Relaxed structures from a DFT study of an interstitial O2 molecule in amorphous In-Ga-Zn oxide (In:Ga:Zn = 1:3:2)

They can include metastable forms and reference structures, such as a clean host or a free molecule. Learned potentials proposed many of the starting structures, and made any amorphous part.

A periodic cell (Ga36In12O98Zn24, net moment 2 μB), relaxed in r2SCAN:
170
Lattice="12.9185 0 0 0 12.9185 0 0 0 12.9185" pbc="T T T"
O 2.44 2.267 0.047
O 10.733 11.792 0.233
Ga 10.347 4.82 0.273
O 2.099 5.179 0.369
Zn 4.796 8.799 0.471
Zn 6.486 1.301 0.688
O 6.691 3.137 0.661
O 4.726 10.902 0.661
O 7.125 12.35 0.679
Zn 7.438 6.324 0.763
Ga 11.069 1.744 0.894
O 1.34 7.918 0.934
O 11.402 3.561 1.168
O 11.485 8.121 1.247
O 0.595 10.794 1.177
In 2.668 11.309 1.164
O 5.489 5.575 1.393
O 9.186 5.603 1.408
O 8.579 9.814 1.408
In 9.015 12.045 1.388
O 12.552 0.768 1.47
Ga 12.104 11.909 1.454
Zn 1.442 1.583 1.659
O 9.69 1.138 1.933
Ga 5.737 11.987 1.917
Ga 5.625 3.886 2.011
Ga 0.014 7.361 2.094
O 2.565 0.137 2.3
O 4.697 8.385 2.333
Zn 10.275 9.215 2.29
In 2.26 4.764 2.417
O 7.275 7.335 2.381
O 5.936 0.831 2.593
O 0.985 3.155 2.695
O 3.959 3.363 2.707
O 0.11 5.664 2.736
Ga 12.258 3.971 2.791
Ga 5.334 6.751 2.815
Zn 7.074 9.172 2.769
O 11.406 10.823 2.888
O 2.597 10.221 2.959
Zn 8.962 6.489 3.138
Zn 2.834 8.227 3.209
O 5.969 10.744 3.217
O 3.265 6.266 3.401
Zn 0.615 10.289 3.418
O 8.693 11.725 3.428
O 6.691 3.659 3.513
O 0.603 8.347 3.544
Zn 9.983 1.768 3.817
O 9.932 8.072 3.796
Ga 6.699 1.827 3.962
O 11.015 3.517 4.072
Ga 2.408 12.707 4.107
Zn 4.208 10.323 4.172
Ga 10.314 11.586 4.223
Ga 3.73 2.642 4.411
O 5.905 6.327 4.51
O 11.09 0.254 4.584
Zn 7.27 11.208 4.623
O 0.789 11.899 4.581
O 2.341 1.48 4.83
O 8.296 1.634 4.77
O 8.795 5.358 4.752
O 7.394 9.179 4.889
O 3.921 12.056 4.852
Ga 7.006 4.897 4.958
O 3.893 8.645 5.023
Zn 12.904 7.375 5.061
O 5.302 1.917 5.216
Ga 9.179 8.799 5.283
Ga 10.434 4.736 5.404
Zn 3.258 5.741 5.354
O 3.054 3.869 5.596
Ga 12.574 12.898 5.633
O 9.944 10.489 5.65
O 11.685 6.054 5.834
In 5.768 8.059 5.882
O 1.529 6.62 6.079
O 6.732 12.251 6.091
Zn 4.764 0.12 6.208
O 12.613 8.894 6.351
Zn 8.04 0.804 6.497
O 12.743 1.529 6.52
O 6.282 4.289 6.504
In 1.824 2.42 6.704
O 4.228 6.677 6.798
In 2.737 8.165 6.817
O 9.469 7.949 6.861
O 10.333 3.873 7.036
O 2.311 10.223 6.985
Ga 5.483 2.743 7.132
Zn 0.255 5.482 7.118
O 9.767 0.308 7.169
O 6.947 6.938 7.187
O 3.877 1.632 7.333
Ga 0.54 10.181 7.345
O 12.441 11.77 7.298
O 5.494 9.657 7.364
In 10.859 1.979 7.636
Ga 6.417 11.227 7.62
In 10.137 11.255 7.624
In 11.393 7.869 7.676
O 6.862 1.666 7.827
O 0.729 3.802 7.804
In 5.527 5.738 8.106
O 4.868 12.232 8.14
Ga 8.287 7.548 8.219
O 8.086 11.038 8.343
Zn 10.536 5.022 8.62
In 3.847 10.389 8.614
O 1.625 1.414 8.732
O 4.982 3.803 8.659
O 12.176 6.289 8.694
O 10.669 9.537 8.689
Zn 0.186 0.071 8.782
Ga 3.387 0.628 8.848
O 2.126 5.974 8.752
O 3.037 8.473 8.962
O 0.337 9.447 9.104
O 9.143 6.188 9.158
O 11.984 1.572 9.378
O 9.311 2.203 9.393
Ga 0.389 2.939 9.41
O 3.019 5.451 9.365
O 2.58 11.915 9.426
Ga 7.587 1.618 9.517
O 7.748 8.409 9.76
O 5.48 6.811 9.942
O 11.545 4.014 9.975
O 10.289 11.671 10.021
Ga 1.624 8.504 10.102
Ga 11.714 10.177 10.073
Ga 8.468 11.474 10.094
Ga 4.92 3.118 10.326
O 7.33 0.004 10.387
O 3.912 1.56 10.379
Ga 6.015 8.532 10.41
O 5.228 10.222 10.352
O 12.789 11.792 10.496
Zn 12.706 5.578 10.627
Ga 10.451 2.736 10.719
O 6.725 2.807 10.712
O 1.118 3.933 10.781
Zn 8.298 6.698 10.791
Ga 1.646 11.468 10.931
O 1.136 7.014 11.067
Zn 11.208 12.673 11.405
O 1.858 9.747 11.504
O 4.19 4.219 11.577
O 11.798 9.124 11.593
O 7.904 10.692 11.627
Zn 5.05 6.017 11.708
In 5.971 11.695 11.729
O 7.09 5.59 11.909
O 10.97 1.531 11.997
O 9.354 3.76 11.978
Ga 3.407 0.995 12.106
Ga 7.511 3.807 12.059
Ga 2.407 3.855 12.05
O 11.438 5.956 12.193
O 9.156 7.762 12.23
O 3.885 7.437 12.335
O 6.426 8.451 12.331
O 2.324 12.445 12.303
Ga 10.963 7.707 12.424
O 5.063 0.485 12.578
Ga 2.191 6.895 12.597
Ga 8.098 9.198 12.636
Zn 0.399 9.345 12.823

A periodic cell (Ga36In12O98Zn24, net moment 2 μB), relaxed in HSE06:
170
Lattice="12.9185 0 0 0 12.9185 0 0 0 12.9185" pbc="T T T"
O 2.454 2.256 0.031
O 10.733 11.81 0.247
Ga 10.336 4.821 0.279
O 2.111 5.17 0.366
Zn 4.792 8.786 0.468
Zn 6.454 1.292 0.693
O 6.671 3.132 0.665
O 4.718 10.914 0.676
O 7.133 12.342 0.681
Zn 7.427 6.307 0.776
Ga 11.068 1.744 0.888
O 1.324 7.903 0.915
O 11.386 3.56 1.172
O 11.483 8.112 1.247
O 0.603 10.808 1.163
In 2.67 11.327 1.178
O 5.508 5.575 1.427
O 9.182 5.612 1.409
O 8.601 9.82 1.389
In 9.018 12.054 1.391
O 12.551 0.773 1.458
Ga 12.112 11.915 1.453
Zn 1.443 1.588 1.647
O 9.699 1.13 1.93
Ga 5.758 11.962 1.917
Ga 5.622 3.886 2.026
Ga 0.014 7.356 2.089
O 2.55 0.139 2.311
O 4.65 8.361 2.32
Zn 10.296 9.223 2.289
In 2.259 4.765 2.411
O 7.269 7.358 2.377
O 5.941 0.806 2.595
O 0.988 3.164 2.682
O 3.958 3.367 2.721
O 0.103 5.657 2.71
Ga 12.259 3.969 2.784
Ga 5.361 6.775 2.821
Zn 7.172 9.195 2.794
O 11.423 10.829 2.889
O 2.593 10.22 2.952
Zn 8.954 6.494 3.145
Zn 2.832 8.213 3.22
O 5.988 10.726 3.217
O 3.236 6.245 3.423
Zn 0.625 10.288 3.419
O 8.711 11.685 3.419
O 6.689 3.651 3.52
O 0.597 8.339 3.539
Zn 9.982 1.757 3.817
O 9.897 8.097 3.796
Ga 6.689 1.821 3.96
O 11.019 3.507 4.062
Ga 2.407 12.713 4.117
Zn 4.208 10.321 4.152
Ga 10.326 11.574 4.224
Ga 3.724 2.649 4.424
O 5.927 6.342 4.51
O 11.089 0.239 4.597
Zn 7.276 11.215 4.629
O 0.791 11.905 4.587
O 8.799 5.341 4.746
O 2.347 1.48 4.846
O 8.285 1.603 4.755
O 7.405 9.186 4.917
O 3.914 12.05 4.851
Ga 7.007 4.898 4.956
O 3.908 8.649 5.034
Zn 12.911 7.384 5.078
O 5.298 1.92 5.212
Ga 9.187 8.805 5.309
Ga 10.439 4.719 5.395
Zn 3.227 5.738 5.371
O 3.039 3.862 5.61
Ga 12.576 12.897 5.639
O 9.95 10.496 5.662
O 11.697 6.025 5.798
In 5.772 8.063 5.886
O 1.527 6.647 6.112
O 6.734 12.249 6.1
Zn 4.765 0.121 6.201
O 12.591 8.901 6.358
Zn 8.042 0.81 6.501
O 12.744 1.525 6.523
O 6.279 4.289 6.497
In 1.821 2.419 6.709
O 4.233 6.676 6.8
In 2.76 8.17 6.824
O 9.485 7.945 6.88
O 10.34 3.858 7.027
O 2.303 10.208 6.997
Ga 5.49 2.747 7.138
Zn 0.228 5.478 7.11
O 9.773 0.319 7.185
O 6.946 6.945 7.181
O 3.891 1.638 7.335
Ga 0.534 10.177 7.347
O 12.449 11.77 7.297
O 5.494 9.659 7.374
In 10.869 1.98 7.642
Ga 6.416 11.226 7.624
In 10.133 11.271 7.626
In 11.399 7.9 7.704
O 6.87 1.678 7.834
O 0.731 3.802 7.804
In 5.537 5.743 8.094
O 4.862 12.225 8.134
Ga 8.287 7.53 8.219
O 8.086 11.057 8.346
Zn 10.514 5.016 8.615
In 3.847 10.392 8.617
O 1.636 1.414 8.715
O 5.006 3.817 8.661
O 12.141 6.294 8.681
O 10.677 9.569 8.687
Zn 0.193 0.077 8.776
Ga 3.393 0.627 8.84
O 2.135 5.961 8.755
O 3.032 8.485 8.962
O 0.325 9.434 9.1
O 9.102 6.156 9.158
O 11.996 1.579 9.367
O 9.312 2.207 9.404
Ga 0.388 2.943 9.405
O 3.005 5.438 9.365
O 2.589 11.916 9.43
Ga 7.591 1.625 9.523
O 7.751 8.407 9.748
O 5.492 6.824 9.921
O 11.533 4.014 9.973
O 10.29 11.672 10.037
Ga 1.619 8.504 10.098
Ga 11.716 10.188 10.081
Ga 8.472 11.486 10.094
Ga 4.921 3.119 10.317
O 5.234 10.229 10.349
O 7.337 0.01 10.387
O 3.91 1.566 10.368
Ga 6.025 8.542 10.4
O 12.796 11.795 10.494
Zn 12.689 5.573 10.633
O 6.72 2.807 10.717
Ga 10.437 2.752 10.729
O 1.107 3.921 10.787
Zn 8.285 6.7 10.795
Ga 1.651 11.469 10.929
O 1.139 7.008 11.055
Zn 11.211 12.68 11.41
O 1.848 9.747 11.488
O 4.178 4.219 11.556
O 11.795 9.125 11.594
O 7.893 10.689 11.612
Zn 5.04 6.021 11.669
In 5.979 11.692 11.722
O 7.079 5.584 11.915
O 10.967 1.542 11.994
Ga 2.406 3.847 12.045
O 9.338 3.761 11.992
Ga 3.415 0.985 12.088
Ga 7.495 3.804 12.068
O 11.416 5.96 12.194
O 9.156 7.775 12.217
O 3.876 7.426 12.325
O 6.424 8.465 12.322
O 2.34 12.435 12.301
Ga 10.957 7.713 12.427
O 5.074 0.475 12.539
Ga 2.186 6.885 12.589
Ga 8.097 9.203 12.626
Zn 0.406 9.348 12.819

A periodic cell (Ga36In12O98Zn24, charge -1, net moment 1 μB), relaxed in r2SCAN:
170
Lattice="12.9185 0 0 0 12.9185 0 0 0 12.9185" pbc="T T T"
O 2.593 2.331 0.071
O 10.743 11.779 0.234
Ga 10.311 4.827 0.257
O 2.156 5.227 0.42
Zn 4.813 8.829 0.485
Zn 6.272 1.302 0.599
O 6.614 3.128 0.628
O 7.078 12.377 0.634
Zn 7.421 6.357 0.743
O 4.727 10.918 0.672
Ga 11.006 1.72 0.862
O 1.333 7.93 0.966
O 11.36 3.541 1.118
O 0.583 10.784 1.224
In 2.668 11.314 1.202
O 11.488 8.128 1.266
In 8.987 12.085 1.338
O 5.49 5.6 1.395
O 9.161 5.61 1.398
O 8.586 9.837 1.392
O 12.5 0.789 1.482
Zn 1.439 1.57 1.543
Ga 12.1 11.916 1.469
Ga 5.76 11.968 1.925
O 9.658 1.137 1.952
Ga 5.614 3.908 2.004
Ga 0.011 7.357 2.121
O 2.516 0.142 2.312
O 4.68 8.386 2.341
Zn 10.275 9.238 2.289
O 7.28 7.351 2.378
In 2.256 4.757 2.45
O 5.905 0.831 2.55
O 0.971 3.143 2.61
O 3.967 3.395 2.727
Ga 12.245 3.944 2.742
O 0.078 5.651 2.744
Ga 5.351 6.769 2.819
Zn 7.12 9.186 2.771
O 11.414 10.813 2.904
O 2.588 10.208 2.984
Zn 8.971 6.486 3.125
Zn 2.831 8.219 3.227
O 5.981 10.728 3.224
O 3.247 6.265 3.446
Zn 0.603 10.274 3.437
O 8.687 11.704 3.388
O 6.737 3.679 3.467
O 0.608 8.315 3.589
Zn 9.997 1.761 3.821
O 9.932 8.07 3.781
Ga 6.71 1.839 3.898
O 11.008 3.527 4.044
Ga 2.391 12.712 4.114
Zn 4.203 10.324 4.187
Ga 10.298 11.576 4.211
Ga 3.725 2.646 4.416
O 5.931 6.331 4.506
O 11.069 0.236 4.58
Zn 7.297 11.197 4.619
O 0.784 11.889 4.607
O 8.289 1.625 4.739
O 2.342 1.485 4.805
O 8.832 5.369 4.75
O 3.933 12.072 4.821
Ga 7.041 4.896 4.933
O 7.411 9.165 4.897
O 3.886 8.65 5.044
O 5.326 1.944 5.147
Zn 0.056 7.294 5.106
Ga 9.196 8.769 5.289
Ga 10.476 4.737 5.409
Zn 3.272 5.717 5.39
Ga 12.566 0.001 5.636
O 2.999 3.857 5.588
O 9.922 10.474 5.636
O 11.765 5.994 5.911
In 5.779 8.056 5.879
Zn 4.791 0.17 6.149
O 6.744 12.241 6.074
O 1.557 6.559 6.203
O 12.647 1.639 6.37
O 12.673 8.852 6.36
Zn 8.028 0.816 6.474
O 6.317 4.316 6.485
In 1.812 2.325 6.709
O 4.248 6.687 6.796
O 9.528 7.892 6.847
In 2.742 8.161 6.85
O 10.331 3.877 7.04
Ga 5.499 2.797 7.121
O 2.324 10.224 7.054
O 9.729 0.291 7.176
O 6.982 6.962 7.199
O 12.36 11.735 7.243
O 3.994 1.686 7.304
Zn 0.387 5.375 7.268
Ga 0.536 10.198 7.332
O 5.507 9.626 7.37
In 10.852 1.962 7.577
Ga 6.431 11.2 7.587
In 10.144 11.234 7.611
In 11.457 7.815 7.679
O 6.87 1.699 7.797
O 1.773 0.652 8.01
O 0.87 3.683 8.007
In 5.546 5.784 8.113
O 4.873 12.188 8.059
Ga 8.348 7.532 8.222
O 8.091 11 8.335
O 4.941 3.893 8.62
Zn 10.569 4.971 8.644
Ga 3.47 0.488 8.72
O 12.223 6.232 8.743
O 10.679 9.489 8.672
In 3.879 10.336 8.665
Zn 0.172 0.032 8.785
O 3.043 8.407 8.981
O 0.34 9.427 9.091
O 9.198 6.169 9.17
O 11.994 1.551 9.259
O 9.268 2.245 9.356
Ga 7.557 1.633 9.493
Ga 0.273 2.997 9.649
O 7.808 8.373 9.776
O 2.91 11.859 9.75
O 5.468 6.846 9.931
O 10.308 11.653 10.005
O 11.509 3.962 10.082
Ga 1.637 8.53 10.119
Ga 11.713 10.152 10.059
Ga 8.483 11.491 10.075
O 3.798 1.624 10.211
O 7.324 0.005 10.336
Ga 4.84 3.143 10.252
O 5.311 10.194 10.325
Ga 6.079 8.519 10.418
O 12.803 11.756 10.458
O 1.193 1.449 10.722
O 6.657 2.821 10.67
Zn 12.724 5.659 10.68
Ga 10.311 2.734 10.757
O 1.125 4.165 10.829
Zn 8.341 6.666 10.803
Ga 1.652 11.499 10.995
O 1.168 7.055 11.089
Zn 11.262 12.685 11.393
O 4.157 4.287 11.492
O 1.835 9.754 11.536
O 11.794 9.123 11.599
O 7.918 10.713 11.614
O 0.272 1.472 11.691
Zn 5.017 6.051 11.676
In 5.95 11.704 11.681
Ga 3.272 0.996 11.92
O 9.268 3.836 11.95
O 7.057 5.615 11.894
O 10.567 1.431 12.014
Ga 7.418 3.819 12.034
Ga 2.411 3.912 12.076
O 11.418 5.972 12.203
O 9.155 7.762 12.25
O 3.896 7.484 12.344
O 6.448 8.458 12.347
O 4.979 0.498 12.365
Ga 10.96 7.722 12.447
O 2.257 12.457 12.416
Ga 2.209 6.932 12.624
Ga 8.114 9.221 12.621
Zn 0.39 9.355 12.846

A periodic cell (Ga36In12O98Zn24, charge -1, net moment 1 μB), relaxed in HSE06:
170
Lattice="12.9185 0 0 0 12.9185 0 0 0 12.9185" pbc="T T T"
O 2.608 2.327 0.061
O 10.745 11.797 0.248
Ga 10.31 4.819 0.26
O 2.169 5.219 0.415
Zn 4.806 8.82 0.48
Zn 6.262 1.294 0.615
O 6.587 3.128 0.634
O 7.091 12.366 0.638
Zn 7.457 6.349 0.733
O 4.717 10.921 0.686
Ga 11.007 1.711 0.86
O 1.311 7.91 0.945
O 11.344 3.531 1.123
O 0.589 10.792 1.206
In 2.667 11.323 1.21
O 11.482 8.114 1.258
In 8.994 12.089 1.344
O 5.548 5.612 1.429
O 9.177 5.615 1.406
O 8.627 9.848 1.36
O 12.5 0.789 1.48
Zn 1.443 1.576 1.544
Ga 12.11 11.921 1.468
Ga 5.772 11.948 1.917
O 9.665 1.123 1.951
Ga 5.611 3.92 2.024
Ga 0.006 7.35 2.118
O 2.504 0.136 2.318
O 7.321 7.407 2.348
O 4.644 8.349 2.327
Zn 10.312 9.249 2.286
In 2.235 4.762 2.442
O 5.914 0.808 2.553
O 0.967 3.15 2.604
O 3.964 3.418 2.747
Ga 12.237 3.936 2.738
O 0.041 5.641 2.708
Ga 5.488 6.833 2.798
Zn 7.266 9.244 2.797
O 11.43 10.823 2.904
O 2.589 10.185 2.966
Zn 8.991 6.49 3.134
Zn 2.844 8.186 3.241
O 6.002 10.713 3.216
Zn 0.62 10.268 3.436
O 8.702 11.649 3.381
O 6.737 3.672 3.476
O 3.123 6.245 3.504
O 0.571 8.311 3.586
Zn 9.992 1.748 3.823
O 9.899 8.105 3.782
Ga 6.697 1.834 3.899
O 11.01 3.509 4.042
Ga 2.392 12.723 4.121
Zn 4.204 10.322 4.158
Ga 10.308 11.563 4.214
Ga 3.719 2.664 4.433
O 5.977 6.358 4.49
O 11.066 0.221 4.591
Zn 7.29 11.214 4.628
O 0.79 11.896 4.606
O 8.275 1.589 4.724
O 8.842 5.353 4.745
O 2.347 1.491 4.813
O 3.926 12.065 4.816
Ga 7.047 4.897 4.933
O 7.424 9.179 4.921
O 5.318 1.948 5.141
Zn 0.054 7.306 5.128
O 3.907 8.661 5.057
Ga 9.205 8.784 5.316
Ga 10.485 4.717 5.407
Zn 3.203 5.711 5.413
O 2.991 3.844 5.629
Ga 12.569 12.912 5.637
O 9.931 10.483 5.653
O 11.775 5.964 5.891
In 5.781 8.062 5.879
Zn 4.785 0.169 6.144
O 6.741 12.245 6.086
O 1.54 6.598 6.262
O 12.651 1.626 6.373
O 12.624 8.862 6.362
Zn 8.032 0.821 6.482
O 6.308 4.318 6.473
In 1.805 2.329 6.715
O 4.249 6.681 6.783
O 9.531 7.89 6.863
In 2.772 8.165 6.861
O 10.334 3.857 7.035
Ga 5.505 2.799 7.125
O 2.308 10.202 7.061
O 9.739 0.302 7.187
O 6.967 6.963 7.192
O 12.37 11.732 7.243
O 4.012 1.683 7.308
Zn 0.352 5.378 7.275
Ga 0.524 10.182 7.333
O 5.507 9.627 7.379
In 10.87 1.96 7.581
Ga 6.426 11.2 7.593
In 10.146 11.251 7.617
In 11.451 7.841 7.707
O 6.881 1.715 7.803
O 1.783 0.68 8.017
O 0.857 3.684 8.006
In 5.535 5.789 8.101
O 4.866 12.181 8.06
Ga 8.335 7.512 8.216
O 8.091 11.021 8.332
O 4.963 3.9 8.621
Zn 10.539 4.961 8.644
Ga 3.475 0.491 8.718
O 12.175 6.239 8.741
O 10.684 9.517 8.672
In 3.877 10.343 8.665
Zn 0.182 0.034 8.775
O 3.049 8.423 8.983
O 0.327 9.401 9.085
O 9.147 6.137 9.162
O 12.005 1.552 9.252
O 9.266 2.247 9.371
Ga 7.557 1.641 9.5
Ga 0.264 3.002 9.644
O 2.887 11.853 9.724
O 7.805 8.373 9.76
O 5.479 6.861 9.909
O 10.304 11.653 10.01
O 11.495 3.957 10.079
Ga 1.637 8.524 10.111
Ga 11.718 10.154 10.063
Ga 8.482 11.5 10.069
O 3.817 1.613 10.213
Ga 4.84 3.142 10.244
O 7.328 0.011 10.335
O 5.313 10.209 10.323
Ga 6.081 8.536 10.406
O 12.807 11.749 10.454
O 1.196 1.461 10.734
O 6.65 2.82 10.677
Zn 12.713 5.657 10.681
Ga 10.298 2.742 10.768
O 1.11 4.157 10.836
Zn 8.318 6.669 10.796
Ga 1.655 11.495 10.991
O 1.177 7.045 11.074
Zn 11.248 12.68 11.393
O 4.14 4.292 11.462
O 1.821 9.75 11.518
Zn 5.006 6.058 11.637
O 11.781 9.118 11.598
O 7.909 10.711 11.594
O 0.303 1.469 11.694
In 5.964 11.708 11.675
Ga 3.289 0.99 11.921
O 7.046 5.608 11.892
O 10.584 1.44 12.012
Ga 7.401 3.815 12.045
O 9.252 3.827 11.97
Ga 2.409 3.906 12.069
O 11.394 5.971 12.195
O 9.143 7.762 12.242
O 3.887 7.474 12.337
O 6.444 8.476 12.333
O 4.993 0.483 12.361
Ga 10.946 7.72 12.447
O 2.287 12.441 12.404
Ga 2.203 6.921 12.617
Ga 8.111 9.226 12.607
Zn 0.39 9.351 12.839

A periodic cell (Ga36In12O98Zn24, charge -2), relaxed in r2SCAN:
170
Lattice="12.9185 0 0 0 12.9185 0 0 0 12.9185" pbc="T T T"
Zn 6.028 1.368 0.18
Ga 10.309 4.907 0.289
O 2.134 5.164 0.298
O 10.616 11.917 0.277
O 2.395 2.39 0.389
Zn 4.714 8.891 0.359
O 4.62 10.894 0.398
O 6.938 12.528 0.427
O 6.596 3.096 0.608
Zn 7.405 6.494 0.651
Ga 10.995 1.805 0.875
O 1.274 7.901 0.854
O 11.364 3.628 1.146
O 0.519 10.784 1.115
O 4.42 0.629 1.213
O 11.403 8.196 1.232
In 2.626 11.337 1.225
O 5.533 5.624 1.343
O 8.538 9.96 1.303
In 8.797 12.286 1.343
O 9.117 5.7 1.373
Ga 12.074 11.947 1.423
O 12.436 0.828 1.475
Zn 1.316 1.604 1.835
Ga 5.569 12.209 1.759
O 9.61 1.283 1.948
Ga 5.649 3.94 1.984
Ga 12.871 7.437 2.05
O 4.556 8.386 2.219
Zn 10.221 9.377 2.226
In 2.272 4.734 2.321
O 7.254 7.505 2.293
O 2.011 12.877 2.478
O 4.017 3.452 2.747
O 0.007 5.747 2.688
Ga 5.412 6.876 2.704
O 0.93 3.236 2.811
Ga 12.219 4.06 2.779
Zn 7.18 9.369 2.776
O 6.633 0.485 2.939
O 11.484 10.854 2.901
O 2.534 10.193 2.964
O 5.874 10.829 2.976
Zn 8.928 6.614 3.086
Zn 2.778 8.199 3.17
O 8.772 11.61 3.324
O 6.815 3.755 3.419
O 3.138 6.255 3.394
Zn 0.57 10.342 3.442
O 0.562 8.371 3.521
O 9.857 8.21 3.725
Zn 10.054 1.827 3.842
Ga 6.89 1.963 3.947
Zn 4.234 10.323 4.036
O 10.989 3.61 4.06
Ga 10.349 11.598 4.195
Zn 7.064 11.857 4.195
Ga 2.342 12.662 4.249
Ga 3.776 2.683 4.422
O 5.905 6.374 4.403
O 11.095 0.272 4.575
O 8.815 5.483 4.726
O 2.399 1.496 4.802
O 7.318 9.236 4.817
O 0.778 11.813 4.848
O 3.965 12.062 4.783
O 8.435 1.867 4.895
Ga 7.033 4.98 4.893
Zn 0.027 7.347 5.026
O 3.869 8.678 4.964
O 5.402 2.008 5.099
Ga 9.085 8.91 5.227
Zn 3.231 5.73 5.301
Ga 10.425 4.803 5.402
O 3.057 3.868 5.628
O 9.995 10.511 5.623
Ga 12.539 0.037 5.714
In 5.762 8.089 5.785
O 11.698 6.099 5.886
O 6.793 12.328 6.005
Zn 4.85 0.219 6.06
O 1.529 6.603 6.109
O 12.704 8.899 6.327
O 12.636 1.708 6.385
O 6.298 4.368 6.425
Zn 8.11 0.854 6.498
In 1.833 2.371 6.678
O 4.217 6.698 6.717
O 9.451 8.017 6.789
In 2.731 8.196 6.757
O 10.346 3.919 7.028
O 2.347 10.264 7.005
Ga 5.556 2.827 7.102
O 6.94 6.978 7.124
O 9.8 0.335 7.231
O 4.067 1.684 7.238
Zn 0.358 5.491 7.206
O 5.508 9.634 7.296
Ga 0.556 10.272 7.27
O 12.339 11.785 7.311
Ga 6.458 11.187 7.432
In 10.899 2.019 7.645
In 11.397 7.878 7.569
In 10.152 11.248 7.585
O 1.786 0.59 7.834
O 6.947 1.763 7.786
O 0.904 3.807 7.925
O 4.907 12.18 7.998
In 5.505 5.807 8.054
Ga 8.281 7.597 8.149
O 8.098 11.005 8.253
Ga 3.467 0.445 8.587
O 5.09 3.888 8.644
Zn 10.524 5.087 8.565
In 3.886 10.345 8.595
O 12.195 6.324 8.685
O 10.69 9.518 8.657
Zn 0.258 0.051 8.81
O 3.033 8.408 8.892
O 9.147 6.243 9.101
O 0.377 9.548 9.055
O 12.21 1.647 9.311
O 9.371 2.232 9.382
Ga 7.631 1.653 9.474
Ga 0.229 3.22 9.533
O 3.427 2.018 9.724
O 7.725 8.4 9.71
O 2.916 11.909 9.697
O 5.429 6.801 9.908
O 11.449 4.078 9.982
Ga 1.648 8.576 10.048
Ga 11.75 10.21 10.016
Ga 8.468 11.464 10.013
O 10.306 11.654 10.021
O 7.397 0.023 10.259
Ga 4.907 3.084 10.264
O 5.227 10.148 10.267
Ga 6.007 8.488 10.397
O 12.835 11.855 10.493
O 6.745 2.835 10.668
Zn 12.662 5.761 10.653
Zn 8.299 6.728 10.743
Ga 10.353 2.831 10.78
O 2.54 1.885 10.877
O 0.988 4.16 10.882
O 1.159 7.085 10.992
Ga 1.713 11.564 11.004
Zn 11.188 12.674 11.427
O 4.962 0.781 11.534
O 4.166 4.159 11.531
O 11.793 9.165 11.545
O 1.872 9.792 11.46
O 7.787 10.7 11.499
In 5.837 11.747 11.526
Zn 4.978 5.975 11.654
O 7.071 5.62 11.847
O 10.94 1.575 11.964
Ga 2.367 3.709 12.008
O 9.299 3.82 12.015
Ga 7.445 3.846 12.063
O 11.363 6.045 12.169
O 9.107 7.838 12.186
O 3.865 7.433 12.273
O 6.416 8.402 12.313
Ga 10.907 7.808 12.413
Ga 3.361 0.984 12.53
Ga 2.176 6.874 12.543
O 2.157 12.507 12.482
Ga 8.031 9.28 12.584
Zn 0.423 9.372 12.75
